Relaxed structures: amorphous SiO2/HfO2 with an oxide layer of 75% Zr and 25% W

Each slab has the added oxide between SiO2 below and HfO2 above. Learned potentials melted, quenched and relaxed it. DFT then relaxed only its middle, for up to 12 steps.

A slab (Hf24O114Si24W2Zr6), relaxed in r2SCAN:
170
Lattice="10.5 0 0 0 10.5 0 0 0 30" pbc="T T F"
O 1.498 8.148 5.359
O 4.139 8.991 5.489
O 9.318 9.075 5.461
O 6.758 9.815 5.729
O 3.448 6.298 5.779
Si 2.994 7.885 5.962
Si 0.307 8.926 6.15
O 0.81 10.486 6.254
Si 5.265 9.789 6.415
Si 8.231 9.89 6.387
O 5.073 0.924 6.59
O 8.931 0.849 6.779
O 4.364 3.748 6.82
O 0.397 2.699 7.032
Si 3.603 5.219 7.04
Si 0.012 1.104 7.142
Si 4.455 2.186 7.427
O 2.082 4.79 7.471
O 2.952 1.601 7.625
O 2.825 8.132 7.57
O 10.45 8.149 7.569
O 5.263 8.869 7.793
O 8.076 9.159 7.82
Si 1.056 3.74 8.14
O 4.382 6.175 8.148
O 8.307 6.559 8.24
Si 4.171 7.804 8.428
Si 9.045 8.014 8.398
O 0.596 0.721 8.64
O 5.297 2.321 8.826
O 6.665 4.502 8.941
O 10.365 4.466 8.947
Si 2.056 1.378 8.958
O 1.801 2.931 9.366
Si 7.619 5.694 9.441
Si 5.81 3.46 9.86
O 2.991 0.576 9.957
O 3.966 8.154 9.982
O 8.864 8.316 10.047
O 6.714 6.808 10.189
Si 10.048 4.329 10.546
O 4.503 4.126 10.597
O 8.622 5.095 10.578
Si 7.455 8.094 10.865
O 6.267 9.236 10.86
O 10.033 2.746 10.974
O 6.752 2.896 11.064
Si 4.739 8.752 11.267
O 0.546 5.164 11.522
Si 2.993 0.76 11.561
O 1.408 0.846 11.913
O 3.918 9.979 11.984
O 3.627 2.141 12.08
Si 4.026 3.725 12.111
Si 0.101 1.801 12.191
O 4.947 7.508 12.317
O 7.618 7.695 12.453
Si 6.71 2.969 12.71
O 2.838 4.652 12.687
O 9.507 0.793 12.814
Si 1.456 5.502 12.828
O 1.819 7.091 12.948
O 5.344 3.826 13.06
O 6.507 1.463 13.258
O 0.476 2.865 13.345
Si 6.228 7.567 13.313
O 7.997 3.669 13.418
O 0.017 8.796 14.027
O 0.606 5.29 14.222
Si 1.45 8.071 14.194
O 5.995 8.862 14.193
O 6.321 6.272 14.346
O 2.626 9.209 14.32
Zr 9.699 3.773 14.518
Zr 9.753 0.006 14.619
Zr 5.991 0.239 14.691
O 3.946 0.857 15.081
O 1.22 0.737 15.247
Si 2.634 10.411 15.376
O 7.893 10.434 15.372
O 9.39 2.004 15.507
O 1.445 7.413 15.661
O 8.694 5.544 15.909
W 6.945 5.959 16.056
O 6.234 1.911 16.249
O 0.388 3.806 16.332
Zr 0.909 5.764 16.558
O 5.648 10.048 16.774
O 6.159 4.638 16.876
Hf 8.055 1.315 16.956
Zr 0.73 1.845 17.036
O 6.548 7.406 16.978
O 2.817 10.178 16.979
O 9.825 10.438 17.037
Zr 4.476 1.343 17.125
O 2.73 2.458 17.349
O 2.588 5.352 17.355
O 9.524 2.291 18.044
Hf 6.191 9.03 18.378
O 0.074 5.908 18.465
O 7.666 0.252 18.698
O 4.83 2.911 18.705
O 7.467 2.968 18.736
O 4.265 8.219 18.657
O 8.162 8.287 18.674
O 0.937 8.465 18.72
Hf 2.962 4.056 18.782
O 4.479 0.283 18.897
O 1.084 0.639 18.855
O 7.741 5.402 18.913
Hf 9.73 9.573 18.927
O 4.712 5.338 18.99
Hf 2.673 9.539 19.048
O 0.984 3.455 19.053
Hf 9.555 4.154 19.09
W 6.219 4.259 19.372
Hf 0.854 6.907 20.209
Hf 4.305 6.962 20.28
Hf 8.019 6.995 20.312
O 6.18 7.935 20.271
Hf 7.902 1.528 20.352
Hf 4.491 1.566 20.439
Hf 0.976 1.878 20.419
O 2.851 2.773 20.499
O 2.592 5.533 20.476
O 9.6 0.288 20.646
O 9.555 2.838 20.639
O 2.616 8.065 20.552
O 9.733 8.075 20.589
O 2.73 0.255 20.793
O 6.157 3.01 20.77
O 6.279 5.465 20.841
O 9.672 5.497 20.776
O 6.22 0.408 20.874
O 4.421 1.408 22.45
O 0.937 6.665 22.45
O 0.936 1.416 22.455
O 7.941 1.41 22.455
O 4.437 6.661 22.453
O 7.919 6.664 22.455
O 4.43 4.132 22.636
O 7.926 4.138 22.642
O 0.936 9.388 22.642
O 4.434 9.384 22.644
O 0.931 4.142 22.653
O 7.937 9.388 22.652
Hf 2.685 0.006 22.936
Hf 6.184 -0.001 22.934
Hf 9.688 0.007 22.941
Hf 2.684 5.255 22.934
Hf 6.176 5.257 22.938
Hf 9.678 5.253 22.935
Hf 0.932 2.669 24.039
Hf 4.428 2.668 24.031
Hf 7.928 2.671 24.033
Hf 0.936 7.921 24.033
Hf 4.433 7.918 24.037
Hf 7.932 7.917 24.039
O 2.68 1.377 24.411
O 6.178 1.377 24.397
O 9.686 1.379 24.413
O 2.685 6.628 24.405
O 6.178 6.625 24.416
O 9.681 6.628 24.401
O 2.685 3.82 24.462
O 6.176 3.818 24.462
O 9.674 3.818 24.461
O 2.683 9.07 24.463
O 6.183 9.067 24.464
O 9.688 9.068 24.465

A slab (Hf24O114Si24W2Zr6), relaxed in r2SCAN:
170
Lattice="10.5 0 0 0 10.5 0 0 0 30" pbc="T T F"
O 9.98 6.447 5.39
O 8.835 9.25 5.41
O 1.002 4.284 5.736
O 8.344 1.584 5.817
Si 9.176 7.733 6.028
O 8.813 4.104 6.131
O 4.013 0.08 6.191
O 3.7 4.014 6.153
Si 10.143 5.045 6.23
O 7.734 7.048 6.22
O 5.351 8.254 6.184
Si 8.335 0.041 6.339
O 2.123 1.965 6.256
O 6.27 3.27 6.402
Si 2.203 3.553 6.561
O 1.362 9.98 6.615
Si 7.845 2.907 6.652
O 6.756 10.362 6.678
Si 2.582 0.539 6.844
O 5.545 5.747 6.771
Si 5.262 9.753 6.807
Si 6.294 7.138 6.901
Si 5.084 4.227 6.97
O 10.095 8.07 7.325
O 9.394 0.018 7.594
Si 0.196 9.522 7.68
O 10.331 5.324 7.832
O 1.98 3.914 8.149
O 7.871 2.614 8.267
O 2.798 0.661 8.443
O 6.611 7.559 8.448
O 4.989 9.603 8.394
O 4.756 4.007 8.539
Si 0.583 4.335 8.879
O 10.26 2.956 9.052
O 0.914 9.46 9.129
Si 6.066 8.807 9.398
Si 3.49 4.032 9.49
Si 8.704 2.856 9.645
Si 2.046 10.455 9.751
O 3.301 5.51 10.044
O 7.271 9.742 10.017
O 0.66 5.037 10.281
O 3.116 2.869 10.435
O 8.645 4.328 10.44
O 2.974 9.418 10.549
O 8.216 1.677 10.623
O 5.243 8.155 10.611
O 1.372 1.076 10.67
Si 7.898 0.17 11.258
Si 9.905 4.936 11.348
Si 3.947 8.566 11.512
Si 3.28 5.555 11.71
O 9.408 10.252 11.764
Zr 1.752 2.514 12.034
O 3.32 7.136 12.053
O 4.633 4.704 12.17
O 10.032 6.237 12.22
O 10.15 3.578 12.318
O 2.106 4.627 12.291
O 6.909 0.113 12.526
O 4.321 9.497 12.736
O 0.486 8.646 13.05
Si 10.389 10.191 13.058
O 1.187 0.674 13.228
O 3.348 2.432 13.24
Si 4.33 3.739 13.465
O 5.674 2.91 13.896
Si 10.132 3.672 13.98
W 0.115 7.119 14.027
Zr 5.703 9.962 14.093
O 8.82 7.22 14.184
O 1.018 2.927 14.301
O 5.5 7.82 14.376
O 9.52 10.473 14.395
O 7.182 4.981 14.451
O 1.876 6.565 14.497
O 3.778 4.746 14.588
O 10.376 5.137 14.591
O 8.895 2.96 14.669
O 4.247 0.514 14.918
Zr 2.475 1.265 15.085
W 7.05 3.309 15.065
O 7.241 1.201 15.293
Hf 3.948 6.821 15.325
Zr 7.195 7.045 15.389
O 7.429 9.206 15.423
Si 8.367 0.047 15.544
O 0.155 8.066 15.64
Zr 1.794 4.549 15.706
O 2.608 2.794 16.23
O 5.541 6.241 16.415
O 3.524 8.381 16.37
O 6.527 3.622 16.668
O 2.126 10.394 16.727
O 3.033 5.676 16.818
O 8.113 5.984 16.767
O 9.267 0.123 16.941
O 0.603 5.194 17.229
Hf 0.378 9.155 17.308
Si 3.585 9.674 17.348
O 5.115 10.232 17.322
Hf 9.437 5.893 18.218
O 1.435 7.819 18.348
Zr 6.026 5.814 18.371
O 9.574 7.872 18.352
O 0.069 2.568 18.619
Hf 2.217 5.981 18.618
O 6.864 7.532 18.59
O 7.423 2.055 18.712
O 4.23 1.766 18.774
O 3.29 9.438 18.916
Hf 5.842 0.637 18.983
Hf 9.262 1.075 18.968
O 4.135 6.641 18.955
O 7.959 4.945 19.273
O 0.152 10.021 19.301
O 7.847 10.198 19.509
O 2.518 4.252 19.581
O 5.503 4.287 19.733
O 0.311 5.512 19.766
Hf 3.935 2.96 20.222
Hf 0.683 3.439 20.244
Hf 0.338 8.178 20.175
Hf 7.274 3.331 20.276
Hf 4.059 8.207 20.29
Hf 7.298 8.453 20.288
O 5.531 9.648 20.301
O 9.172 2.262 20.736
O 5.771 1.957 20.822
O 2.112 2.118 20.836
O 2.166 7.382 20.764
O 9.084 7.501 20.838
O 5.743 7.179 20.89
O 0.411 3.27 22.435
O 3.91 3.268 22.439
O 7.415 3.273 22.441
O 0.416 8.519 22.448
O 3.925 8.522 22.446
O 7.421 8.524 22.451
O 0.416 0.745 22.63
O 3.916 0.746 22.636
O 7.417 0.749 22.642
O 0.416 5.998 22.634
O 3.916 5.999 22.633
O 7.416 5.999 22.64
Hf 2.165 1.863 22.92
Hf 5.665 1.864 22.927
Hf 9.167 1.864 22.923
Hf 2.167 7.114 22.928
Hf 5.668 7.116 22.933
Hf 9.168 7.118 22.933
Hf 0.414 4.528 24.018
Hf 3.913 4.529 24.02
Hf 7.415 4.529 24.025
Hf 0.418 9.782 24.026
Hf 3.917 9.78 24.027
Hf 7.418 9.782 24.032
O 2.163 3.239 24.388
O 5.663 3.239 24.394
O 9.165 3.24 24.392
O 2.165 5.678 24.449
O 2.17 8.49 24.397
O 5.668 8.492 24.402
O 9.168 8.491 24.405
O 2.164 0.432 24.451
O 5.664 0.431 24.456
O 9.171 0.433 24.453
O 5.662 5.678 24.456
O 9.167 5.679 24.453

A slab (Hf24O114Si24W2Zr6), relaxed in r2SCAN:
170
Lattice="10.5 0 0 0 10.5 0 0 0 30" pbc="T T F"
O 6.786 10.088 5.443
O 9.535 0.22 5.649
O 4.285 0.281 5.637
O 1.712 0.873 5.572
O 4.627 8.132 5.703
O 7.779 2.079 6.003
O 3.583 2.873 5.995
O 4.343 5.45 5.95
O 2.183 6.984 6.018
Si 5.308 9.598 6.054
Si 8.001 0.454 6.181
Si 3.167 1.306 6.204
O 9.868 6.897 6.328
Si 0.483 0.132 6.383
Si 3.774 6.914 6.414
O 8.024 4.979 6.594
O 0.832 9.074 6.657
Si 4.42 4.039 6.778
Si 0.841 7.464 6.806
Si 7.532 3.424 6.927
O 5.934 3.531 6.985
Si 8.569 6.41 7.217
O 7.524 7.674 7.459
O 5.565 9.463 7.651
O 7.997 10.326 7.711
O 0.487 0.898 7.83
O 3.092 1.121 7.809
O 3.866 6.94 8.059
Si 7.041 9.083 8.213
O 8.294 2.97 8.278
O 3.903 4.361 8.292
O 1.005 6.893 8.33
O 9.058 6.115 8.727
Si 1.804 0.98 8.775
Si 3.947 5.738 9.165
O 1.963 10.064 9.499
O 7.253 9.117 9.793
O 1.898 2.172 9.883
Si 8.022 2.812 9.879
Si 1.311 6.677 9.903
O 5.315 5.691 10.021
O 2.698 5.902 10.137
Si 9.212 5.416 10.228
O 8.097 1.25 10.314
O 9.208 3.781 10.42
O 6.676 3.474 10.485
O 0.224 5.749 10.611
O 4.137 3.482 10.7
O 1.31 7.992 10.813
Si 7.319 10.401 10.807
O 5.776 0.312 11.041
Si 5.439 4.386 11.014
Si 2.011 9.415 10.961
Si 2.876 2.606 11.124
O 8.218 5.952 11.435
O 3.552 9.269 11.446
O 3.476 1.303 11.86
Si 4.463 0.03 11.956
O 1.1 10.29 11.955
O 8.13 9.79 12.058
O 2.011 3.462 12.195
O 5.39 4.901 12.529
Si 8.518 5.944 13.066
O 10.427 1.69 13.344
O 9.898 5.119 13.287
Si 0.66 0.224 13.435
Zr 0.548 3.536 13.431
O 4.974 10.253 13.429
O 8.575 7.532 13.481
Si 8.562 9.152 13.463
O 10.021 9.675 13.948
O 7.466 5.161 14.082
Zr 5.321 5.629 14.403
O 1.893 0.213 14.464
O 5.552 7.585 14.507
O 7.588 9.855 14.571
O 2.938 6.895 14.895
Hf 5.542 9.443 15.09
O 4.035 4.307 15.239
O 1.094 3.406 15.407
O 4.505 0.788 15.804
O 9.098 2.503 16.036
O 6.518 2.519 16.11
Hf 7.905 4.267 16.135
O 9.322 5.561 16.198
O 6.337 5.536 16.295
O 3.827 9.025 16.317
Zr 8.551 0.116 16.396
Hf 2.502 0.263 16.351
Si 0.159 2.577 16.548
O 9.321 8.906 16.534
W 2.851 7.412 16.564
O 0.477 0.989 16.675
Zr 2.685 4.354 16.706
O 6.663 9.761 16.828
O 3.054 2.298 16.872
O 1.385 6.179 16.897
O 1.419 8.789 16.906
W 5.019 2.157 17.026
Zr 9.965 7.147 17.148
O 4.056 6.171 17.18
O 0.418 3.499 17.84
O 4.923 3.766 17.954
O 7.586 4.3 18.237
Hf 6.095 5.879 18.253
O 8.063 6.989 18.321
O 8.201 0.458 18.394
O 5.34 1.016 18.383
O 2.63 0.221 18.489
O 2.611 4.21 18.718
O 2.864 7.734 18.729
O 5.641 7.823 18.75
Zr 6.46 9.671 18.846
Hf 1.378 9.186 19.03
O 10.46 7.674 19.08
Hf 0.889 3.946 19.806
O 9.844 5.285 20.036
O 4.839 5.799 19.988
O 0.076 10.275 19.982
O 9.842 2.594 20.084
Hf 8.255 3.928 20.125
Hf 3.611 0.789 20.22
Hf 8.971 0.756 20.246
Hf 8.826 7.179 20.154
Hf 4.074 7.769 20.22
Hf 3.826 4.108 20.283
O 4.933 9.682 20.258
O 7.793 9.192 20.441
O 4.708 2.358 20.456
O 7.428 2.187 20.713
O 2.12 2.396 20.662
O 7.391 5.751 20.655
O 2.452 9.218 20.745
O 2.123 5.397 20.774
O 3.42 0.487 22.326
O 8.669 0.485 22.324
O 3.42 3.99 22.327
O 8.671 3.986 22.323
O 3.421 7.489 22.326
O 8.67 7.485 22.324
O 0.892 0.488 22.521
O 6.141 0.486 22.519
O 0.892 3.986 22.522
O 6.143 3.986 22.521
O 0.892 7.488 22.521
O 6.141 7.486 22.519
Hf 2.004 2.237 22.81
Hf 7.254 2.236 22.806
Hf 2.005 5.739 22.81
Hf 7.255 5.736 22.806
Hf 2.006 9.238 22.809
Hf 7.254 9.237 22.806
Hf 4.668 0.485 23.911
Hf 9.918 0.485 23.91
Hf 4.669 3.986 23.911
Hf 9.917 3.986 23.91
Hf 4.668 7.485 23.91
Hf 9.917 7.485 23.909
O 0.563 2.235 24.334
O 3.371 2.239 24.284
O 5.813 2.236 24.332
O 8.62 2.239 24.281
O 0.561 5.736 24.332
O 3.371 5.743 24.285
O 5.813 5.735 24.332
O 8.621 5.738 24.282
O 0.563 9.236 24.334
O 3.371 9.239 24.285
O 5.814 9.235 24.329
O 8.62 9.237 24.281

A slab (Hf24O114Si24W2Zr6), relaxed in r2SCAN:
170
Lattice="10.5 0 0 0 10.5 0 0 0 29" pbc="T T F"
O 10.209 9.089 5.013
O 7.659 10.104 5.003
O 9.969 1.146 5.1
O 5.818 1.536 5.117
O 5.078 9.391 5.078
O 4.571 6.675 5.194
O 2.568 8.235 5.213
O 1.618 2.688 5.363
Si 9.177 10.267 5.533
Si 6.171 0 5.579
O 4.926 4.071 5.564
O 2.42 5.132 5.604
Si 4.148 8.184 5.667
Si 1.2 8.951 5.727
O 1.77 10.483 5.739
O 7.561 3.459 5.752
Si 0.911 1.338 5.869
Si 6.017 2.934 5.957
Si 4.015 5.354 5.982
Si 1.333 4.062 6.198
O 10.188 4.301 6.204
Si 8.727 3.839 6.842
O 0.701 8.116 7.031
O 6.209 0.022 7.209
O 9.097 10.41 7.173
O 4.386 8.223 7.29
O 0.667 1.459 7.469
O 5.759 2.565 7.528
O 4.184 5.686 7.591
O 1.819 3.884 7.719
O 8.077 5.046 7.703
O 8.884 2.545 7.815
Si 9.695 1.157 8.059
Si 5.887 1.155 8.319
Si 4.749 7.035 8.35
O 6.361 6.863 8.56
Si 0.97 7.788 8.566
O 1.581 6.314 8.654
Si 7.233 5.552 9.007
Si 1.598 4.755 9.051
O 4.556 0.77 9.152
O 2.024 8.788 9.227
O 7.035 1.365 9.441
O 10.072 7.903 9.394
O 9.934 0.722 9.592
O 0.206 4.458 9.797
O 6.138 4.583 9.76
O 4.227 7.495 9.804
O 2.822 4.399 9.991
O 8.422 5.721 10.14
Si 3.057 8.422 10.424
O 8.713 3.108 10.529
Si 4.13 0.742 10.719
Si 9.403 4.541 10.723
Si 7.552 2.007 10.838
Si 9.571 8.089 10.904
O 3.294 9.892 11.035
O 3.232 2.022 11.057
O 8.011 8.224 11.146
Si 9.87 0.605 11.213
Si 2.997 3.596 11.381
Si 5.858 4.329 11.37
O 10.302 9.501 11.528
O 8.306 0.794 11.602
O 5.4 0.531 11.695
O 6.494 2.873 11.69
O 2.446 7.624 11.678
O 4.366 4.234 11.94
O 10.281 7.096 11.981
O 0.306 1.473 12.139
O 6.473 5.569 12.169
O 9.705 4.771 12.315
O 1.789 3.877 12.363
Zr 7.072 7.337 12.652
Zr 1.244 8.519 12.93
O 5.72 8.704 12.879
Zr 0.39 3.018 13.518
Si 9.978 6.056 13.469
W 5.4 0 13.56
O 4.146 1.225 13.947
O 8.733 2.662 13.945
O 8.546 6.752 13.863
O 6.899 0.71 14.036
O 0.657 7.106 14.236
O 2.161 9.54 14.234
O 0.033 4.898 14.601
O 1.737 2.444 14.73
O 4.959 9.484 15.094
O 5.749 2.857 15.215
W 7.551 2.479 15.286
Zr 3.554 2.557 15.6
Hf 3.208 9.362 15.916
O 8.107 3.91 16.219
Zr 1.139 5.957 16.172
O 8.098 1.086 16.251
O 2.641 4.397 16.294
O 2.519 7.492 16.345
O 3.001 0.785 16.38
O 10.01 6.341 17.47
O 4.238 2.554 17.792
O 4.27 9.296 17.885
O 9.567 9.429 18.005
O 9.497 2.419 18.11
O 4.337 5.949 18.124
O 7.072 9.335 18.069
O 1.842 9.499 18.085
O 6.963 2.442 18.155
O 1.792 2.463 18.249
O 1.825 5.896 18.192
O 7.288 5.958 18.153
Zr 8.346 0.648 18.339
Hf 8.215 4.056 18.279
Hf 2.986 0.765 18.438
Hf 3.09 4.212 18.418
Hf 8.388 7.734 18.367
Hf 3.142 7.616 18.482
Hf 5.7 9.417 19.541
Hf 5.636 2.445 19.605
Hf 0.352 2.477 19.616
O 9.742 4.357 19.63
Hf 5.762 5.936 19.588
Hf 0.41 5.977 19.625
Hf 0.423 9.465 19.563
O 4.54 0.689 19.706
O 9.786 0.665 19.842
O 9.749 7.655 19.839
O 4.545 4.152 19.851
O 4.587 7.708 19.901
O 7.048 0.644 20.021
O 7.045 4.172 20.037
O 1.8 7.699 20.04
O 7.092 7.701 20.033
O 1.765 0.669 20.081
O 1.771 4.236 20.082
O 0.64 2.439 21.717
O 5.891 2.441 21.721
O 0.645 5.942 21.72
O 5.894 5.94 21.72
O 0.643 9.444 21.72
O 5.893 9.443 21.722
O 3.168 2.441 21.919
O 8.419 2.44 21.917
O 3.172 5.939 21.918
O 8.421 5.94 21.915
O 3.171 9.441 21.918
O 8.42 9.441 21.924
Hf 2.058 0.69 22.203
Hf 7.308 0.69 22.207
Hf 2.058 4.19 22.204
Hf 7.307 4.19 22.204
Hf 2.06 7.69 22.204
Hf 7.309 7.69 22.206
Hf 4.643 2.44 23.308
Hf 9.895 2.439 23.305
Hf 4.646 5.939 23.307
Hf 9.894 5.939 23.305
Hf 4.645 9.44 23.307
Hf 9.898 9.439 23.308
O 0.693 0.691 23.677
O 3.5 0.691 23.73
O 5.941 0.692 23.679
O 8.752 0.692 23.732
O 0.69 4.19 23.675
O 3.499 4.191 23.733
O 5.941 4.189 23.677
O 8.749 4.19 23.728
O 0.692 7.691 23.676
O 3.501 7.691 23.729
O 5.942 7.688 23.678
O 8.751 7.687 23.732

A slab (Hf24O114Si24W2Zr6), relaxed in r2SCAN:
170
Lattice="10.5 0 0 0 10.5 0 0 0 30" pbc="T T F"
O 7.376 3.233 5.193
O 6.539 0.26 5.601
Si 7.037 1.801 5.979
O 9.09 5.178 6.094
O 6.461 5.6 6.147
Si 7.638 4.477 6.234
O 8.537 1.467 6.506
O 4.227 7.091 6.607
O 10.352 9.984 6.563
O 5.668 2.308 6.718
O 6.605 8.215 6.666
O 0.634 2.072 6.787
O 10.481 7.232 6.822
Si 6.073 9.755 6.818
Si 5.798 6.813 6.976
O 4.453 9.65 6.955
Si 9.944 0.983 7.093
O 2.06 8.692 7.088
O 3.15 3.108 7.184
O 0.946 4.693 7.195
Si 10.15 5.696 7.219
Si 0.469 8.68 7.339
Si 3.575 8.362 7.425
Si 1.544 3.213 7.524
O 7.687 3.846 7.732
Si 4.573 2.698 7.844
O 6.627 10.364 8.234
O 5.784 6.479 8.584
O 9.738 0.863 8.693
O 9.519 5.755 8.712
O 4.537 1.378 8.8
O 5.279 3.87 8.759
O 0.088 8.867 8.921
O 3.736 7.984 9.014
O 1.504 2.949 9.112
Si 6.876 3.673 9.117
Si 5.978 0.838 9.366
O 6.961 2.113 9.596
Si 4.819 7.037 9.731
Si 10.38 10.285 9.742
O 1.31 0.471 10.144
O 7.688 4.521 10.209
Si 8.912 5.6 10.198
O 4.222 5.726 10.421
Si 1.666 2.033 10.455
O 5.747 0.102 10.759
O 8.213 6.871 10.922
O 5.495 7.923 10.882
O 3.186 2.193 11.015
O 10.204 5.234 11.087
O 9.465 10.067 11.059
O 0.708 2.462 11.718
O 2.15 5.237 11.746
Si 3.714 5.479 11.92
Si 0.692 5.588 12.301
Si 5.871 0.212 12.363
Si 3.842 2.582 12.443
O 4.408 4.11 12.461
Si 7.991 6.929 12.546
Si 5.228 7.846 12.479
Si 8.889 9.89 12.578
O 7.468 0.207 12.709
O 5.03 1.539 12.834
O 3.97 6.85 12.778
O 8.669 8.331 12.959
O 5.155 9.381 13.004
O 0.595 6.965 13.094
O 6.476 7.05 13.091
Si 0.968 2.806 13.294
O 8.563 5.629 13.274
O 2.594 2.58 13.521
O 0.525 4.413 13.463
O 9.975 10.205 13.735
O 10.48 2.231 14.393
O 2.148 9.389 14.57
Zr 0.516 8.26 14.701
Zr 9.502 5.03 14.958
Zr 9.684 0.741 15.582
O 9.491 6.937 15.624
O 7.797 0.456 15.725
O 5.426 3.117 15.668
O 2.381 1.255 15.813
O 4.75 0.584 15.976
O 2.941 4.047 15.987
O 1.664 7.29 16.035
W 3.727 2.467 16.125
O 8.536 3.801 16.169
Zr 3.099 9.816 16.192
O 0.5 4.715 16.266
O 4.974 8.66 16.433
O 10.215 9.433 16.373
O 6.9 5.991 16.805
O 4.159 6.242 16.962
Hf 6.628 3.832 17.134
Hf 2.135 5.7 17.111
Zr 6.381 10.473 17.055
O 10.196 1.66 17.432
W 5.616 7.178 17.352
O 7.316 8.557 17.411
Zr 9.155 7.647 17.562
O 6.86 1.859 17.841
Hf 10.073 3.726 17.812
O 3.872 2.307 17.86
O 2.217 10.19 18.045
O 9.604 5.773 18.292
O 1.478 4.127 18.564
O 5.408 4.409 18.571
O 8.054 3.911 18.706
O 1.979 6.77 18.748
Hf 0.286 0.133 18.826
O 5.042 10.247 18.784
O 10.222 8.653 18.929
O 8.626 0.202 19.088
O 5.523 7.445 19.094
Hf 3.404 0.95 19.384
Hf 7.938 2.04 19.579
O 1.456 1.483 19.757
O 9.894 3.094 19.923
O 8.296 7.276 19.917
Hf 8.747 5.359 20.167
O 3.502 2.688 20.422
Hf 1.53 3.428 20.441
O 6.307 2.322 20.521
Hf 5.168 3.942 20.465
Hf 5.071 9.01 20.493
Hf 8.722 9.139 20.509
Hf 2.03 6.777 20.649
O 3.115 5.084 20.924
O 3.619 7.739 20.904
O 10.37 10.213 20.934
O 6.896 5.046 20.991
O 0.179 5.387 20.974
O 6.9 9.875 20.974
O 3.639 10.35 20.989
O 1.681 3.72 22.635
O 5.175 3.721 22.634
O 8.678 3.726 22.629
O 1.676 8.972 22.632
O 5.184 8.973 22.63
O 8.674 8.974 22.632
O 1.677 0.997 22.832
O 5.18 0.997 22.825
O 8.678 1.002 22.816
O 1.681 6.246 22.827
O 5.178 6.248 22.823
O 8.678 6.249 22.825
Hf 3.429 5.132 23.119
Hf 6.927 5.133 23.115
Hf 10.428 5.135 23.115
Hf 3.428 10.384 23.115
Hf 6.93 10.381 23.114
Hf 10.425 10.384 23.116
Hf 1.678 2.47 24.219
Hf 5.18 2.466 24.217
Hf 8.678 2.468 24.211
Hf 1.678 7.718 24.215
Hf 5.179 7.718 24.215
Hf 8.677 7.718 24.216
O 3.43 1.319 24.642
O 6.932 1.317 24.64
O 10.423 1.32 24.642
O 3.428 3.76 24.593
O 6.926 3.759 24.585
O 10.426 3.761 24.586
O 3.43 6.57 24.643
O 6.927 6.567 24.642
O 10.428 6.57 24.641
O 3.428 9.011 24.584
O 6.927 9.01 24.59
O 10.423 9.011 24.587
